Relaxed surfaces of Zr2Fe3Ge (P63/mmc)

Miller indices refer to the conventional cell with roughly a = 5.0 Å, c = 8.3 Å. A slab's termination, or an adsorbate's site, needn't be the most stable one. Unless it was free, the lattice is the bulk crystal's, which may come from another functional.

A (11-20) slab (24 Fe, 8 Ge and 16 Zr atoms, net moment 46.4 μB), relaxed in r2SCAN:
48
Lattice="8.3124 0 0 0 8.6879 0 0 0 24.9601" pbc="T T F"
Fe 6.234 0.552 7.616
Fe 2.078 8.136 7.616
Zr 0.466 1.502 8.713
Zr 3.69 1.502 8.713
Ge 0 4.344 8.734
Ge 4.156 4.344 8.734
Zr 4.622 7.186 8.713
Zr 7.846 7.186 8.713
Fe 6.234 2.881 8.788
Fe 2.078 5.807 8.788
Fe 6.234 0.748 9.923
Fe 2.078 7.94 9.923
Fe 2.078 3.569 9.979
Fe 6.234 5.119 9.979
Ge 0 0 11.198
Ge 4.156 0 11.198
Fe 2.078 1.488 11.21
Zr 4.678 2.902 11.231
Zr 7.79 2.902 11.231
Zr 0.522 5.785 11.231
Zr 3.634 5.785 11.231
Fe 6.234 7.2 11.21
Fe 6.234 0.743 12.51
Fe 2.078 3.601 12.45
Fe 6.234 5.087 12.45
Fe 2.078 7.945 12.51
Zr 0.522 1.442 13.73
Zr 3.634 1.442 13.73
Fe 6.234 2.856 13.75
Fe 2.078 5.832 13.75
Zr 4.678 7.246 13.73
Zr 7.79 7.246 13.73
Ge 0 4.344 13.762
Ge 4.156 4.344 13.762
Fe 6.234 0.775 14.981
Fe 2.078 3.596 15.037
Fe 6.234 5.092 15.037
Fe 2.078 7.913 14.981
Ge 0 0 16.227
Ge 4.156 0 16.227
Fe 2.078 1.463 16.172
Zr 4.622 2.842 16.247
Zr 7.846 2.842 16.247
Zr 0.466 5.846 16.247
Zr 3.69 5.846 16.247
Fe 6.234 7.225 16.172
Fe 2.078 3.792 17.344
Fe 6.234 4.896 17.344

A (11-20) slab with O added as an adsorbate (24 Fe, 8 Ge, 1 O and 16 Zr atoms, net moment 47 μB), relaxed in r2SCAN with the first 26 atoms held:
49
Lattice="8.3124 0 0 0 8.6879 0 0 0 24.9601" pbc="T T F"
Fe 6.234 0.552 6.366
Fe 2.078 8.136 6.366
Zr 0.466 1.502 7.463
Zr 3.69 1.502 7.463
Fe 6.234 2.881 7.538
Ge 0 4.344 7.484
Ge 4.156 4.344 7.484
Fe 2.078 5.807 7.538
Zr 4.622 7.186 7.463
Zr 7.846 7.186 7.463
Fe 6.234 0.748 8.673
Fe 2.078 3.569 8.729
Fe 6.234 5.119 8.729
Fe 2.078 7.94 8.673
Ge 0 0 9.948
Ge 4.156 0 9.948
Fe 2.078 1.488 9.96
Zr 4.678 2.902 9.981
Zr 7.79 2.902 9.981
Zr 0.522 5.785 9.981
Zr 3.634 5.785 9.981
Fe 6.234 7.2 9.96
Fe 2.078 3.601 11.2
Fe 6.234 5.087 11.2
Fe 6.234 0.743 11.26
Fe 2.078 7.945 11.26
Zr 0.519 1.445 12.489
Zr 3.638 1.445 12.489
Fe 6.234 2.845 12.533
Ge 4.165 4.33 12.529
Ge 8.304 4.33 12.529
Fe 2.078 5.829 12.505
Zr 4.676 7.246 12.463
Zr 7.792 7.246 12.463
Fe 6.234 0.766 13.698
Fe 2.078 7.914 13.73
Fe 2.078 3.587 13.762
Fe 6.234 5.146 13.774
Fe 2.078 1.46 14.943
Zr 0.47 5.85 14.981
Zr 3.686 5.85 14.981
Fe 6.234 7.246 14.957
Ge 0.006 8.681 14.966
Ge 4.151 8.681 14.966
Zr 4.649 2.807 15.136
Zr 7.82 2.807 15.136
Fe 2.078 3.723 16.061
Fe 6.234 5.05 16.107
O 6.234 3.189 16.406
